Relaxed structures from a DFT study of Al(NMe2)3 adsorbed on Si(100)-(2×1), with one Cl on each dimer atom

They can include metastable forms and reference structures, such as a clean host or a free molecule. Learned potentials proposed many of the starting structures, and made any amorphous part.

A slab (AlC6Cl8H34N3Si56), relaxed in r2SCAN+rVV10 with the first 32 atoms held:
108
Lattice="10.8715 0 0 0 10.8715 0 0 0 35" pbc="T T F"
H 0.805 0.805 5.004
H 6.24 0.804 5
H 1.913 1.913 5.004
H 7.35 1.914 5
H 3.523 3.523 5.004
H 8.958 3.522 5
H 4.63 4.63 5.004
H 10.068 4.632 5
H 0.804 6.24 5
H 6.241 6.241 5.004
H 7.348 7.348 5.004
H 1.914 7.35 5
H 3.522 8.958 5
H 8.959 8.959 5.004
H 4.632 10.068 5
H 10.066 10.066 5.004
Si 0 0 5.927
Si 5.436 0 5.927
Si 2.718 2.718 5.927
Si 8.154 2.718 5.927
Si 0 5.436 5.927
Si 5.436 5.436 5.927
Si 2.718 8.154 5.927
Si 8.154 8.154 5.927
Si 4.077 1.359 7.286
Si 9.513 1.359 7.286
Si 1.359 4.077 7.286
Si 6.795 4.077 7.286
Si 4.077 6.795 7.286
Si 9.513 6.795 7.286
Si 1.359 9.513 7.286
Si 6.795 9.513 7.286
Si 8.132 0.022 8.642
Si 5.458 2.696 8.643
Si 10.851 2.739 8.644
Si 8.177 5.413 8.642
Si 2.696 5.457 8.642
Si 0.022 8.132 8.643
Si 5.414 8.176 8.642
Si 2.739 10.851 8.643
Si 1.359 1.358 9.926
Si 4.075 4.075 9.922
Si 6.796 6.795 9.919
Si 9.514 9.515 9.921
Si 6.795 1.358 10.078
Si 9.513 4.075 10.077
Si 1.36 6.794 10.076
Si 4.077 9.514 10.077
Si 10.87 0.001 11.249
Si 2.718 2.717 11.248
Si 5.436 5.436 11.238
Si 8.154 8.156 11.239
Si 5.436 0.001 11.476
Si 8.155 2.714 11.475
Si 0.002 5.433 11.472
Si 2.717 8.155 11.472
Si 9.58 1.294 12.735
Si 4.01 1.423 12.731
Si 1.424 4.01 12.728
Si 6.724 4.138 12.716
Si 4.145 6.731 12.717
Si 9.447 6.859 12.715
Si 6.862 9.448 12.723
Si 1.29 9.574 12.727
Si 2.214 0.495 13.941
Si 4.928 3.226 13.939
Si 3.219 4.941 13.934
Si 7.65 5.934 13.919
Si 5.945 7.646 13.929
Si 10.364 8.648 13.941
Si 8.658 10.364 13.942
Si 0.508 2.215 13.951
Cl 0.034 2.732 15.889
Cl 5.433 2.729 15.874
Cl 8.149 5.43 15.852
Cl 2.736 5.487 15.864
Cl 5.474 8.134 15.874
Cl 10.84 8.124 15.876
Cl 2.712 10.823 15.866
Cl 8.166 10.86 15.88
H 3.13 8.039 17.538
H 2.453 2.296 17.665
H 3.454 3.707 18.006
H 4.744 6.216 18.263
H 1.558 8.122 18.34
C 2.784 2.977 18.461
H 9.604 4.463 18.55
H 8.758 6.017 18.536
C 2.61 7.879 18.494
H 0.34 1.976 18.968
N 2.764 6.517 18.964
N 1.662 3.627 19.104
C 9.413 5.367 19.133
H 3.37 2.38 19.176
Al 1.403 5.385 19.161
C 4.155 6.184 19.193
H 3.022 8.602 19.213
N 10.649 6.041 19.468
H 9.845 8.001 19.502
H 4.251 5.184 19.618
C 0.77 2.662 19.714
H 4.621 6.891 19.895
H 8.846 5.077 20.031
C 10.402 7.298 20.142
H 10.817 3.16 20.228
H 0.467 7.777 20.431
H 1.298 2.042 20.453
H 9.806 7.153 21.055

A slab (AlC6Cl8H34N3Si56), relaxed in r2SCAN+rVV10 with the first 32 atoms held:
108
Lattice="10.8715 0 0 0 10.8715 0 0 0 35" pbc="T T F"
H 0.805 0.805 5.004
H 6.24 0.804 5
H 1.913 1.913 5.004
H 7.35 1.914 5
H 3.523 3.523 5.004
H 8.958 3.522 5
H 4.63 4.63 5.004
H 10.068 4.632 5
H 0.804 6.24 5
H 6.241 6.241 5.004
H 7.348 7.348 5.004
H 1.914 7.35 5
H 3.522 8.958 5
H 8.959 8.959 5.004
H 4.632 10.068 5
H 10.066 10.066 5.004
Si 0 0 5.927
Si 5.436 0 5.927
Si 2.718 2.718 5.927
Si 8.154 2.718 5.927
Si 0 5.436 5.927
Si 5.436 5.436 5.927
Si 2.718 8.154 5.927
Si 8.154 8.154 5.927
Si 4.077 1.359 7.286
Si 9.513 1.359 7.286
Si 1.359 4.077 7.286
Si 6.795 4.077 7.286
Si 4.077 6.795 7.286
Si 9.513 6.795 7.286
Si 1.359 9.513 7.286
Si 6.795 9.513 7.286
Si 8.132 0.023 8.643
Si 5.458 2.696 8.642
Si 10.85 2.739 8.643
Si 8.176 5.413 8.642
Si 2.696 5.457 8.643
Si 0.021 8.133 8.643
Si 5.415 8.176 8.643
Si 2.74 10.85 8.643
Si 1.359 1.358 9.923
Si 4.077 4.075 9.922
Si 6.795 6.794 9.921
Si 9.511 9.514 9.924
Si 6.794 1.359 10.079
Si 9.51 4.074 10.077
Si 1.357 6.794 10.075
Si 4.078 9.514 10.077
Si 10.87 0.001 11.246
Si 2.72 2.715 11.245
Si 5.437 5.434 11.242
Si 8.153 8.153 11.245
Si 5.436 0.001 11.477
Si 8.153 2.716 11.478
Si 10.869 5.434 11.47
Si 2.717 8.155 11.468
Si 9.575 1.289 12.733
Si 4.013 1.425 12.732
Si 1.42 4.008 12.717
Si 6.727 4.142 12.727
Si 4.138 6.729 12.715
Si 9.446 6.857 12.722
Si 6.858 9.445 12.727
Si 1.296 9.579 12.722
Si 2.215 0.502 13.941
Si 0.503 2.213 13.938
Si 4.928 3.23 13.942
Si 3.212 4.935 13.924
Si 7.644 5.945 13.934
Si 5.929 7.648 13.934
Si 10.376 8.649 13.932
Si 8.66 10.354 13.942
Cl 2.714 0.011 15.878
Cl 0.004 2.715 15.873
Cl 5.424 2.779 15.891
Cl 2.704 5.434 15.855
Cl 8.121 5.498 15.889
Cl 0.022 8.146 15.862
Cl 5.419 8.117 15.874
Cl 8.162 10.817 15.886
H 7.959 2.34 17.447
H 8.61 7.964 17.726
H 8.957 3.698 17.969
C 8.279 2.92 18.324
H 10.221 6.143 18.399
H 4.204 4.341 18.538
H 7.012 7.99 18.48
H 3.361 5.893 18.602
H 5.846 1.85 18.74
C 8.065 7.764 18.661
H 8.856 2.24 18.97
N 7.153 3.496 19.026
N 8.231 6.391 19.091
C 4.011 5.211 19.17
Al 6.873 5.244 19.201
C 9.622 6.066 19.322
H 8.441 8.472 19.414
C 6.269 2.473 19.545
N 5.244 5.865 19.55
H 9.728 5.051 19.708
H 4.439 7.82 19.677
H 3.435 4.875 20.046
H 5.439 2.916 20.097
H 10.074 6.75 20.055
H 6.801 1.794 20.227
C 4.992 7.087 20.284
H 5.927 7.551 20.602
H 4.391 6.897 21.186

A slab (AlC6Cl8H34N3Si56), relaxed in r2SCAN+rVV10 with the first 32 atoms held:
108
Lattice="10.8715 0 0 0 10.8715 0 0 0 35" pbc="T T F"
H 0.805 0.805 5.004
H 6.24 0.804 5
H 1.913 1.913 5.004
H 7.35 1.914 5
H 3.523 3.523 5.004
H 8.958 3.522 5
H 4.63 4.63 5.004
H 10.068 4.632 5
H 0.804 6.24 5
H 6.241 6.241 5.004
H 7.348 7.348 5.004
H 1.914 7.35 5
H 3.522 8.958 5
H 8.959 8.959 5.004
H 4.632 10.068 5
H 10.066 10.066 5.004
Si 0 0 5.927
Si 5.436 0 5.927
Si 2.718 2.718 5.927
Si 8.154 2.718 5.927
Si 0 5.436 5.927
Si 5.436 5.436 5.927
Si 2.718 8.154 5.927
Si 8.154 8.154 5.927
Si 4.077 1.359 7.286
Si 9.513 1.359 7.286
Si 1.359 4.077 7.286
Si 6.795 4.077 7.286
Si 4.077 6.795 7.286
Si 9.513 6.795 7.286
Si 1.359 9.513 7.286
Si 6.795 9.513 7.286
Si 8.143 0.01 8.648
Si 5.464 2.692 8.632
Si 10.852 2.74 8.643
Si 8.18 5.409 8.646
Si 2.676 5.479 8.635
Si 0.016 8.139 8.646
Si 5.418 8.172 8.646
Si 2.74 10.845 8.645
Si 1.35 1.349 9.922
Si 4.069 4.089 9.867
Si 6.808 6.798 9.927
Si 9.519 9.506 9.953
Si 6.804 1.351 10.066
Si 9.528 4.082 10.086
Si 1.342 6.814 10.093
Si 4.069 9.497 10.083
Si 2.723 2.74 11.182
Si 5.411 5.434 11.196
Si 0.005 0.001 11.282
Si 8.172 8.131 11.284
Si 8.179 2.696 11.46
Si 10.86 5.463 11.506
Si 2.683 8.175 11.51
Si 5.449 10.852 11.45
Si 4.01 1.431 12.627
Si 6.731 4.138 12.63
Si 1.445 4.014 12.684
Si 4.12 6.707 12.701
Si 6.874 9.443 12.727
Si 9.582 1.28 12.765
Si 9.455 6.879 12.833
Si 1.269 9.611 12.816
Si 4.986 3.173 13.846
Si 2.256 0.595 13.939
Si 0.497 2.276 13.938
Si 3.283 4.85 13.905
Si 7.571 5.91 13.911
Si 5.895 7.651 13.899
Si 8.618 10.382 14.017
Si 10.386 8.665 14.126
H 2.058 7.517 14.659
H 0.173 5.947 15.043
H 2.067 9.076 15.536
C 1.729 8.046 15.561
Cl 7.726 0.21 15.726
Cl 10.775 3.098 15.734
N 0.243 7.99 15.688
Cl 3.187 0.299 15.755
Cl 5.48 2.71 15.783
Cl 7.717 5.176 15.837
Cl 5.239 8.112 15.802
Cl 2.974 5.043 15.94
C 10.749 6.565 15.898
H 9.686 6.477 16.076
H 2.175 7.567 16.428
H 8.151 8.22 16.44
Cl 0.031 0.027 16.765
H 0.408 6.191 16.774
C 8.018 8.186 17.53
Al 10.811 8.885 17.532
H 7.485 7.253 17.76
H 7.342 9.017 17.785
N 9.279 8.263 18.213
H 3.418 8.852 18.184
H 2.385 10.286 18.345
N 1.357 8.47 18.553
H 2.338 6.586 18.675
C 2.546 9.274 18.717
H 0.606 6.575 19.072
C 1.523 7.163 19.15
C 9.098 8.114 19.645
H 2.831 9.346 19.776
H 8.694 7.121 19.895
H 8.393 8.858 20.046
H 1.777 7.237 20.218
H 10.045 8.237 20.17
